Relaxed structures: Fm-3m TiN(100) on P63/mmc Cr2AlC(0001)

12 cells of TiN(100) on 15 of Cr2AlC(0001), with [001] along [11-20]; the film is strained by +0.1% and −3.7% in the plane and +0.9% along its normal. The learned potential PET-MAD placed the film on the substrate, for up to three pairs of terminations. DFT then relaxed up to 6 Å on each side of the interface, with the rest of the substrate held and the rest of the film rigid, and the same atoms of each slab alone.

The interface (30 Al, 30 C, 60 Cr, 72 N and 72 Ti atoms), relaxed in r2SCAN+rVV10:
264
Lattice="-8.4727 0 0 4.2363 -12.2293 0 0 0 38.4" pbc="T T F"
Al -4.241 -10.593 7.43
Al -1.417 -10.593 7.43
Al 1.407 -10.593 7.43
Al -2.829 -8.147 7.43
Al -0.005 -8.147 7.43
Al 2.819 -8.147 7.43
Al -4.241 -5.701 7.43
Al -1.417 -5.701 7.43
Al 1.407 -5.701 7.43
Al -5.653 -3.255 7.43
Al -2.829 -3.255 7.43
Al -0.005 -3.255 7.43
Al -7.065 -0.809 7.43
Al -4.241 -0.809 7.43
Al -1.417 -0.809 7.43
Cr -2.824 -11.411 9.605
Cr 0 -11.411 9.605
Cr 2.824 -11.411 9.605
Cr -4.236 -8.965 9.605
Cr -1.412 -8.965 9.605
Cr 1.412 -8.965 9.605
Cr -5.649 -6.519 9.605
Cr -2.824 -6.519 9.605
Cr 0 -6.519 9.605
Cr -7.061 -4.074 9.605
Cr -4.237 -4.074 9.605
Cr -1.412 -4.074 9.605
Cr -5.649 -1.628 9.605
Cr -2.824 -1.628 9.605
Cr 0 -1.628 9.605
C -4.236 -12.226 10.663
C -1.412 -12.226 10.663
C 1.412 -12.226 10.663
C -2.824 -9.78 10.663
C 0 -9.78 10.663
C 2.824 -9.78 10.663
C -4.236 -7.334 10.663
C -1.412 -7.334 10.663
C 1.412 -7.334 10.663
C -5.649 -4.888 10.663
C -2.824 -4.888 10.663
C 0 -4.888 10.663
C -7.061 -2.442 10.663
C -4.236 -2.442 10.663
C -1.412 -2.442 10.663
Cr -4.235 -10.596 11.745
Cr -1.411 -10.596 11.745
Cr 1.413 -10.596 11.745
Cr -5.647 -8.15 11.745
Cr -2.823 -8.15 11.745
Cr 0.001 -8.15 11.745
Cr -4.235 -5.704 11.745
Cr -1.411 -5.704 11.745
Cr 1.413 -5.704 11.745
Cr -5.647 -3.259 11.745
Cr -2.823 -3.259 11.745
Cr 0.001 -3.259 11.745
Cr -7.06 -0.813 11.745
Cr -4.235 -0.813 11.745
Cr -1.411 -0.813 11.745
Al -2.823 -11.389 13.808
Al -0.034 -11.434 13.827
Al 2.862 -11.434 13.826
Al -4.212 -8.971 13.83
Al -1.434 -8.97 13.829
Al 1.414 -8.95 13.806
Al -5.612 -6.508 13.813
Al -2.823 -6.528 13.845
Al -0.033 -6.507 13.813
Al -7.058 -4.065 13.793
Al -4.202 -4.082 13.824
Al -1.444 -4.082 13.825
Al -5.638 -1.608 13.815
Al -0.008 -1.607 13.815
Al -2.822 -1.631 13.862
Cr 1.412 -10.655 15.791
Cr 1.414 -5.697 15.811
Cr -5.587 -3.26 15.842
Cr -0.059 -3.261 15.84
Cr -5.602 -8.146 15.871
Cr -0.045 -8.145 15.871
Cr -7.06 -0.682 15.912
Cr -4.178 -10.591 15.973
Cr -1.47 -10.588 15.973
Cr -2.823 -8.117 16.01
Cr -4.205 -5.698 15.972
Cr -1.443 -5.698 15.973
Cr -2.825 -3.3 16.006
Cr -4.253 -0.839 15.974
Cr -1.395 -0.839 15.973
C -7.06 -2.389 16.721
C 1.414 -7.383 16.826
C -0.02 -9.787 16.864
C 2.846 -9.788 16.863
C -5.677 -4.896 16.927
C 0.031 -4.897 16.927
C -2.823 -0.084 16.959
C -4.228 -12.205 17.089
C -1.416 -12.206 17.09
C -2.822 -9.693 17.117
C -4.253 -7.3 17.052
C -1.392 -7.299 17.053
C -2.822 -4.894 17.137
C -4.253 -2.491 17.061
C -1.393 -2.491 17.056
Cr 1.414 -9.111 17.859
Cr -7.06 -3.922 17.853
Cr 0.109 -11.339 17.979
Cr 2.723 -11.341 17.98
Cr -5.794 -6.526 17.976
Cr 0.15 -6.528 17.974
Cr -5.784 -1.71 17.987
Cr 0.136 -1.711 17.985
Cr -4.343 -8.884 18.132
Cr -1.301 -8.885 18.132
Cr -4.382 -4.136 18.13
Cr -1.263 -4.134 18.129
Cr -2.821 -11.297 18.182
Cr -2.823 -6.505 18.198
Cr -2.821 -1.76 18.166
N 1.416 -10.542 19.35
N -7.06 -2.509 19.392
N 1.414 -6.504 19.918
N -4.904 -8.601 20.214
N -0.741 -8.602 20.214
Ti 1.414 -8.47 20.183
Ti -4.853 -6.51 20.249
Ti -0.792 -6.512 20.248
Ti 1.412 -4.536 20.204
N -4.896 -4.421 20.221
N -0.748 -4.421 20.22
N -2.823 -2.295 20.244
N -2.822 -10.732 20.254
Ti -0.822 -10.643 20.291
Ti 3.647 -10.642 20.287
Ti -2.824 -8.576 20.29
N -2.823 -6.509 20.254
Ti -2.822 -4.439 20.313
Ti -4.84 -2.384 20.323
Ti -0.804 -2.383 20.322
Ti -2.822 -0.27 20.336
Ti -7.061 -0.52 20.37
N -4.939 -0.402 20.455
N -0.707 -0.401 20.456
N 1.413 -8.565 22.319
N 1.413 -4.47 22.328
N -0.706 -10.587 22.41
N 3.53 -10.588 22.409
Ti -4.957 -8.564 22.404
N -2.824 -8.569 22.384
Ti -0.689 -8.564 22.405
N -4.937 -6.516 22.363
Ti -2.824 -6.518 22.443
N -0.71 -6.514 22.362
Ti 1.415 -6.515 22.391
Ti -4.958 -4.47 22.402
N -2.822 -4.459 22.386
Ti -0.688 -4.47 22.402
N -4.941 -2.441 22.418
Ti -2.829 -2.396 22.447
N -0.704 -2.441 22.417
N -7.061 -0.425 22.449
N -2.821 -0.371 22.44
Ti -2.818 -10.622 22.452
Ti -4.944 -0.4 22.48
Ti -0.701 -0.399 22.48
Ti 1.409 -10.57 22.555
Ti -7.054 -2.459 22.558
Ti -0.71 -10.584 24.545
Ti 3.537 -10.586 24.547
N -4.943 -8.548 24.547
Ti -2.825 -8.547 24.521
N -0.703 -8.548 24.547
Ti 1.415 -8.535 24.513
Ti -4.912 -6.515 24.52
Ti -0.733 -6.519 24.521
N 1.414 -6.516 24.526
N -4.943 -4.484 24.549
Ti -2.818 -4.485 24.518
N -0.703 -4.483 24.549
Ti 1.409 -4.498 24.51
Ti -4.93 -2.447 24.541
Ti -0.715 -2.445 24.544
N -2.821 -10.588 24.57
N 1.412 -10.582 24.583
N -2.823 -6.516 24.555
N -7.058 -2.449 24.585
N -2.826 -2.443 24.57
Ti -7.065 -0.399 24.552
N -4.941 -0.4 24.599
Ti -2.818 -0.4 24.553
N -0.706 -0.4 24.599
Ti -2.823 -10.591 26.699
N -0.704 -10.592 26.666
Ti 1.413 -10.591 26.699
N 3.532 -10.592 26.666
Ti -4.941 -8.552 26.699
N -2.822 -8.553 26.666
Ti -0.705 -8.552 26.699
N 1.414 -8.553 26.666
N -4.94 -6.515 26.666
Ti -2.823 -6.514 26.699
N -0.704 -6.515 26.666
Ti 1.413 -6.514 26.699
Ti -4.941 -4.476 26.699
N -2.822 -4.477 26.666
Ti -0.705 -4.476 26.699
N 1.414 -4.477 26.666
Ti -7.06 -2.438 26.699
N -4.94 -2.439 26.666
Ti -2.823 -2.438 26.699
N -0.704 -2.439 26.666
N -7.059 -0.401 26.666
Ti -4.941 -0.4 26.699
N -2.822 -0.401 26.666
Ti -0.705 -0.4 26.699
N -2.824 -10.593 28.81
Ti -0.708 -10.593 28.787
N 1.412 -10.593 28.81
Ti 3.529 -10.593 28.787
N -4.942 -8.555 28.81
Ti -2.826 -8.555 28.787
N -0.706 -8.555 28.81
Ti 1.411 -8.555 28.787
Ti -4.944 -6.517 28.787
N -2.824 -6.517 28.81
Ti -0.708 -6.517 28.787
N 1.412 -6.517 28.81
N -4.942 -4.479 28.81
Ti -2.826 -4.478 28.787
N -0.706 -4.479 28.81
Ti 1.411 -4.478 28.787
N -7.06 -2.441 28.81
Ti -4.944 -2.44 28.787
N -2.824 -2.441 28.81
Ti -0.708 -2.44 28.787
Ti -7.062 -0.402 28.787
N -4.942 -0.402 28.81
Ti -2.826 -0.402 28.787
N -0.706 -0.402 28.81
Ti -2.823 -10.593 30.809
Ti 1.413 -10.593 30.809
Ti -4.941 -8.555 30.809
Ti -0.705 -8.555 30.809
Ti -2.823 -6.517 30.809
Ti 1.413 -6.517 30.809
Ti -4.941 -4.479 30.809
Ti -0.705 -4.479 30.809
Ti -7.059 -2.44 30.809
Ti -2.823 -2.44 30.809
Ti -4.941 -0.402 30.809
Ti -0.705 -0.402 30.809
N -0.705 -10.592 31.015
N 3.532 -10.592 31.015
N -2.823 -8.553 31.015
N 1.414 -8.553 31.015
N -4.941 -6.515 31.015
N -0.705 -6.515 31.015
N -2.823 -4.477 31.015
N 1.414 -4.477 31.015
N -4.941 -2.439 31.015
N -0.705 -2.439 31.015
N -7.059 -0.401 31.015
N -2.823 -0.401 31.015

The strained slab of Fm-3m TiN(100) alone (72 N and 72 Ti atoms), relaxed in r2SCAN+rVV10:
144
Lattice="-8.4727 0 0 4.2363 -12.2293 0 0 0 24" pbc="T T F"
N -2.827 -10.585 6.631
N 1.41 -10.586 6.631
N -4.945 -8.547 6.631
N -0.709 -8.547 6.631
N -2.827 -6.509 6.631
N 1.41 -6.509 6.631
N -4.945 -4.471 6.631
N -0.709 -4.471 6.631
N -7.063 -2.433 6.631
N -2.827 -2.433 6.631
N -4.945 -0.394 6.631
N -0.708 -0.394 6.631
Ti -0.709 -10.585 6.817
Ti 3.528 -10.585 6.817
Ti -2.827 -8.547 6.817
Ti 1.41 -8.547 6.818
Ti -4.945 -6.509 6.817
Ti -0.708 -6.509 6.817
Ti -2.827 -4.471 6.818
Ti 1.409 -4.471 6.818
Ti -4.945 -2.433 6.817
Ti -0.708 -2.433 6.817
Ti -7.063 -0.394 6.817
Ti -2.827 -0.394 6.818
N -0.708 -10.585 8.8
N 3.528 -10.585 8.8
N -2.827 -8.547 8.8
N 1.41 -8.547 8.8
N -4.945 -6.509 8.8
N -0.709 -6.509 8.8
N -2.827 -4.471 8.8
N 1.41 -4.471 8.8
N -4.945 -2.433 8.8
N -0.708 -2.433 8.8
N -7.063 -0.394 8.8
N -2.827 -0.394 8.8
Ti -2.827 -10.585 8.855
Ti 1.41 -10.585 8.855
Ti -4.945 -8.547 8.855
Ti -0.709 -8.547 8.855
Ti -2.827 -6.509 8.855
Ti 1.41 -6.509 8.855
Ti -4.945 -4.471 8.854
Ti -0.708 -4.471 8.855
Ti -7.063 -2.433 8.855
Ti -2.827 -2.433 8.855
Ti -4.945 -0.394 8.855
Ti -0.708 -0.394 8.855
Ti -0.708 -10.585 10.906
Ti 3.528 -10.586 10.906
Ti -2.826 -8.547 10.906
Ti 1.409 -8.547 10.906
Ti -4.945 -6.509 10.906
Ti -0.708 -6.509 10.906
Ti -2.826 -4.471 10.906
Ti 1.409 -4.471 10.906
Ti -4.945 -2.433 10.906
Ti -0.708 -2.433 10.906
Ti -7.063 -0.394 10.906
Ti -2.827 -0.394 10.906
N -2.827 -10.585 10.97
N 1.41 -10.585 10.97
N -4.945 -8.547 10.97
N -0.709 -8.547 10.97
N -2.827 -6.509 10.97
N 1.41 -6.509 10.97
N -4.945 -4.471 10.97
N -0.708 -4.471 10.97
N -7.063 -2.433 10.97
N -2.826 -2.433 10.97
N -4.945 -0.394 10.97
N -0.708 -0.394 10.97
Ti -2.827 -10.585 13.084
N -0.707 -10.586 13.051
Ti 1.409 -10.585 13.084
N 3.529 -10.586 13.051
Ti -4.945 -8.547 13.084
N -2.826 -8.548 13.051
Ti -0.709 -8.547 13.084
N 1.411 -8.548 13.051
N -4.944 -6.51 13.051
Ti -2.827 -6.509 13.084
N -0.708 -6.51 13.051
Ti 1.409 -6.509 13.084
Ti -4.945 -4.47 13.084
N -2.826 -4.471 13.051
Ti -0.709 -4.47 13.084
N 1.411 -4.471 13.051
Ti -7.063 -2.432 13.084
N -4.944 -2.433 13.051
Ti -2.827 -2.432 13.084
N -0.708 -2.433 13.051
N -7.062 -0.395 13.051
Ti -4.945 -0.394 13.084
N -2.826 -0.395 13.051
Ti -0.709 -0.394 13.084
N -2.828 -10.588 15.195
Ti -0.711 -10.587 15.173
N 1.409 -10.588 15.195
Ti 3.525 -10.587 15.173
N -4.946 -8.55 15.195
Ti -2.829 -8.549 15.173
N -0.709 -8.55 15.195
Ti 1.407 -8.549 15.173
Ti -4.947 -6.511 15.173
N -2.828 -6.511 15.195
Ti -0.711 -6.511 15.173
N 1.409 -6.511 15.195
N -4.946 -4.473 15.195
Ti -2.829 -4.473 15.173
N -0.709 -4.473 15.195
Ti 1.407 -4.473 15.173
N -7.064 -2.435 15.195
Ti -4.947 -2.435 15.173
N -2.828 -2.435 15.195
Ti -0.711 -2.435 15.173
Ti -7.066 -0.396 15.173
N -4.946 -0.397 15.195
Ti -2.829 -0.396 15.173
N -0.709 -0.397 15.195
Ti -2.827 -10.588 17.194
Ti 1.41 -10.588 17.194
Ti -4.945 -8.549 17.194
Ti -0.708 -8.549 17.194
Ti -2.827 -6.511 17.194
Ti 1.41 -6.511 17.194
Ti -4.945 -4.473 17.194
Ti -0.708 -4.473 17.194
Ti -7.063 -2.435 17.194
Ti -2.827 -2.435 17.194
Ti -4.945 -0.397 17.194
Ti -0.708 -0.397 17.194
N -0.708 -10.586 17.401
N 3.528 -10.586 17.401
N -2.826 -8.548 17.401
N 1.41 -8.548 17.401
N -4.944 -6.51 17.401
N -0.708 -6.51 17.401
N -2.826 -4.471 17.401
N 1.41 -4.471 17.401
N -4.944 -2.433 17.401
N -0.708 -2.433 17.401
N -7.063 -0.395 17.401
N -2.826 -0.395 17.401

The interface (30 Al, 30 C, 60 Cr, 72 N and 72 Ti atoms), relaxed in r2SCAN+rVV10:
264
Lattice="-8.4727 0 0 4.2363 -12.2293 0 0 0 38.4" pbc="T T F"
Cr -4.234 -10.598 7.194
Cr -1.41 -10.598 7.194
Cr 1.414 -10.598 7.194
Cr -5.646 -8.152 7.194
Cr -2.822 -8.152 7.194
Cr 0.002 -8.152 7.194
Cr -4.234 -5.707 7.194
Cr -1.41 -5.707 7.194
Cr 1.414 -5.707 7.194
Cr -5.646 -3.261 7.194
Cr -2.822 -3.261 7.194
Cr 0.002 -3.261 7.194
Cr -7.058 -0.815 7.194
Cr -4.234 -0.815 7.194
Cr -1.41 -0.815 7.194
C -4.235 -12.228 8.205
C -1.411 -12.228 8.205
C 1.414 -12.228 8.205
C -2.823 -9.782 8.205
C 0.002 -9.782 8.205
C 2.826 -9.782 8.205
C -4.235 -7.336 8.205
C -1.411 -7.336 8.205
C 1.414 -7.336 8.205
C -5.647 -4.89 8.205
C -2.823 -4.89 8.205
C 0.002 -4.89 8.205
C -7.059 -2.445 8.205
C -4.235 -2.445 8.205
C -1.411 -2.445 8.205
Cr -2.82 -11.413 9.299
Cr 0.004 -11.413 9.299
Cr 2.828 -11.413 9.299
Cr -4.232 -8.967 9.299
Cr -1.408 -8.967 9.299
Cr 1.416 -8.967 9.299
Cr -5.645 -6.521 9.299
Cr -2.82 -6.521 9.299
Cr 0.004 -6.521 9.299
Cr -7.057 -4.075 9.299
Cr -4.232 -4.075 9.299
Cr -1.408 -4.075 9.299
Cr -5.645 -1.629 9.299
Cr -2.82 -1.629 9.299
Cr 0.004 -1.629 9.299
Al -4.236 -10.599 11.398
Al -1.412 -10.599 11.398
Al 1.412 -10.599 11.398
Al -2.824 -8.153 11.398
Al 0 -8.153 11.398
Al 2.824 -8.153 11.398
Al -4.236 -5.707 11.398
Al -1.412 -5.707 11.398
Al 1.412 -5.707 11.398
Al -5.649 -3.261 11.398
Al -2.824 -3.261 11.398
Al 0 -3.261 11.398
Al -7.061 -0.815 11.398
Al -4.236 -0.815 11.398
Al -1.412 -0.815 11.398
Cr -2.822 -11.42 13.477
Cr 0.006 -11.405 13.477
Cr 2.822 -11.406 13.477
Cr -4.239 -8.977 13.485
Cr -1.405 -8.976 13.485
Cr 1.414 -8.957 13.491
Cr -5.65 -6.526 13.484
Cr -2.822 -6.546 13.477
Cr 0.006 -6.526 13.483
Cr -7.058 -4.073 13.473
Cr -4.237 -4.088 13.463
Cr -1.408 -4.088 13.463
Cr -5.644 -1.631 13.469
Cr -2.822 -1.629 13.46
Cr 0 -1.631 13.469
C 1.414 -12.217 14.54
C -2.823 -9.804 14.549
C -5.647 -4.888 14.542
C -2.823 -4.912 14.524
C 0.002 -4.889 14.541
C -4.229 -2.451 14.524
C -1.416 -2.452 14.524
C -7.059 -2.447 14.539
C -5.639 -0.009 14.539
C -0.006 -0.009 14.54
C 0.009 -9.775 14.561
C 2.818 -9.775 14.561
C -4.243 -7.353 14.554
C -1.403 -7.353 14.553
C 1.414 -7.324 14.568
Cr -4.251 -10.619 15.613
Cr -1.396 -10.619 15.613
Cr 1.413 -10.585 15.62
Cr -2.823 -8.185 15.614
Cr 0.008 -8.14 15.637
Cr 2.82 -8.139 15.636
Cr -4.231 -5.718 15.598
Cr -1.415 -5.718 15.596
Cr 1.413 -5.677 15.619
Cr -5.633 -3.253 15.601
Cr -2.823 -3.284 15.572
Cr -0.012 -3.253 15.601
Cr -7.059 -0.823 15.604
Cr -4.216 -0.823 15.592
Cr -1.429 -0.824 15.591
Al -2.821 -11.433 17.637
Al -4.26 -9.012 17.647
Al -1.383 -9.014 17.647
Al -2.82 -6.591 17.613
Al -4.277 -4.109 17.646
Al -1.364 -4.112 17.643
Al 0.005 -11.447 17.697
Al 2.823 -11.446 17.699
Al -5.694 -6.468 17.709
Al 0.051 -6.471 17.706
Al -7.056 -3.999 17.693
Al -2.819 -1.727 17.651
Al -5.663 -1.609 17.663
Al 0.024 -1.611 17.664
Al 1.413 -8.91 17.984
N 1.404 -8.975 20.231
Ti 1.403 -11.044 20.337
Ti -2.833 -2.886 20.324
Ti -4.96 -0.821 20.347
Ti -0.707 -0.823 20.34
Ti -2.833 -11.015 20.423
N -0.731 -11.012 20.442
N 3.538 -11.012 20.44
Ti -4.916 -8.983 20.411
Ti -0.748 -8.985 20.413
N -4.946 -6.939 20.419
Ti -2.831 -6.938 20.42
N -0.718 -6.941 20.421
Ti 1.403 -6.919 20.392
Ti -4.965 -4.893 20.371
N -2.832 -4.909 20.439
Ti -0.699 -4.894 20.371
N 1.404 -4.898 20.431
Ti -7.07 -2.829 20.357
N -2.834 -0.834 20.426
N -2.832 -8.97 20.458
N -4.961 -2.862 20.453
N -0.705 -2.863 20.454
N -7.069 -0.815 20.477
N -2.833 -11.017 22.523
Ti -0.691 -11.024 22.529
N 1.403 -11.017 22.487
Ti 3.497 -11.025 22.526
N -4.951 -8.979 22.508
N -0.714 -8.979 22.509
Ti 1.406 -8.978 22.513
Ti -4.963 -6.933 22.535
N -2.833 -6.935 22.519
Ti -0.703 -6.933 22.536
N 1.404 -6.939 22.506
N -4.951 -4.898 22.507
Ti -2.832 -4.896 22.531
N -0.714 -4.898 22.507
Ti 1.404 -4.891 22.521
N -7.069 -2.861 22.509
Ti -4.941 -2.858 22.523
N -2.833 -2.863 22.495
Ti -0.724 -2.859 22.524
Ti -7.071 -0.826 22.533
N -4.954 -0.826 22.501
Ti -2.832 -0.834 22.518
N -0.713 -0.826 22.5
Ti -2.834 -8.979 22.555
Ti -4.955 -8.982 24.641
Ti -0.71 -8.981 24.64
Ti -2.829 -6.934 24.648
Ti 1.401 -6.942 24.642
Ti -2.831 -11.022 24.654
N -0.714 -11.018 24.685
Ti 1.403 -11.021 24.656
N 3.522 -11.017 24.685
N -2.833 -8.978 24.697
N 1.404 -8.98 24.673
N -4.952 -6.939 24.686
N -0.713 -6.939 24.687
Ti -4.947 -4.896 24.657
N -2.834 -4.898 24.687
Ti -0.72 -4.896 24.657
N 1.404 -4.901 24.686
Ti -7.072 -2.86 24.662
N -4.952 -2.862 24.685
Ti -2.83 -2.858 24.666
N -0.714 -2.862 24.686
N -7.069 -0.827 24.69
Ti -4.948 -0.828 24.664
N -2.833 -0.825 24.683
Ti -0.717 -0.827 24.665
N -2.832 -11.017 26.786
Ti -0.715 -11.016 26.819
N 1.404 -11.017 26.786
Ti 3.521 -11.016 26.819
N -4.95 -8.979 26.786
Ti -2.833 -8.978 26.819
N -0.714 -8.979 26.786
Ti 1.403 -8.978 26.819
Ti -4.952 -6.939 26.819
N -2.832 -6.94 26.786
Ti -0.715 -6.939 26.819
N 1.404 -6.94 26.786
N -4.95 -4.902 26.786
Ti -2.833 -4.901 26.819
N -0.714 -4.902 26.786
Ti 1.403 -4.901 26.819
N -7.069 -2.864 26.786
Ti -4.952 -2.863 26.819
N -2.832 -2.864 26.786
Ti -0.715 -2.863 26.819
Ti -7.07 -0.825 26.819
N -4.95 -0.826 26.786
Ti -2.833 -0.825 26.819
N -0.714 -0.826 26.786
Ti -2.836 -11.018 28.908
N -0.716 -11.019 28.931
Ti 1.401 -11.018 28.908
N 3.52 -11.019 28.931
Ti -4.954 -8.98 28.908
N -2.834 -8.98 28.931
Ti -0.718 -8.98 28.908
N 1.402 -8.98 28.931
N -4.952 -6.942 28.931
Ti -2.836 -6.942 28.908
N -0.716 -6.942 28.931
Ti 1.401 -6.942 28.908
Ti -4.954 -4.904 28.908
N -2.834 -4.904 28.931
Ti -0.718 -4.904 28.908
N 1.402 -4.904 28.931
Ti -7.072 -2.865 28.908
N -4.952 -2.866 28.931
Ti -2.836 -2.865 28.908
N -0.716 -2.866 28.931
N -7.071 -0.828 28.931
Ti -4.954 -0.827 28.908
N -2.834 -0.828 28.931
Ti -0.718 -0.827 28.908
Ti -0.715 -11.018 30.93
Ti 3.521 -11.018 30.93
Ti -2.833 -8.98 30.93
Ti 1.403 -8.98 30.93
Ti -4.951 -6.942 30.93
Ti -0.715 -6.942 30.93
Ti -2.833 -4.904 30.93
Ti 1.403 -4.904 30.93
Ti -4.951 -2.866 30.93
Ti -0.715 -2.866 30.93
Ti -7.07 -0.827 30.93
Ti -2.833 -0.827 30.93
N -2.833 -11.017 31.136
N 1.403 -11.017 31.136
N -4.951 -8.979 31.136
N -0.715 -8.979 31.136
N -2.833 -6.941 31.136
N 1.403 -6.941 31.136
N -4.951 -4.902 31.136
N -0.715 -4.902 31.136
N -7.069 -2.864 31.136
N -2.833 -2.864 31.136
N -4.951 -0.826 31.136
N -0.715 -0.826 31.136
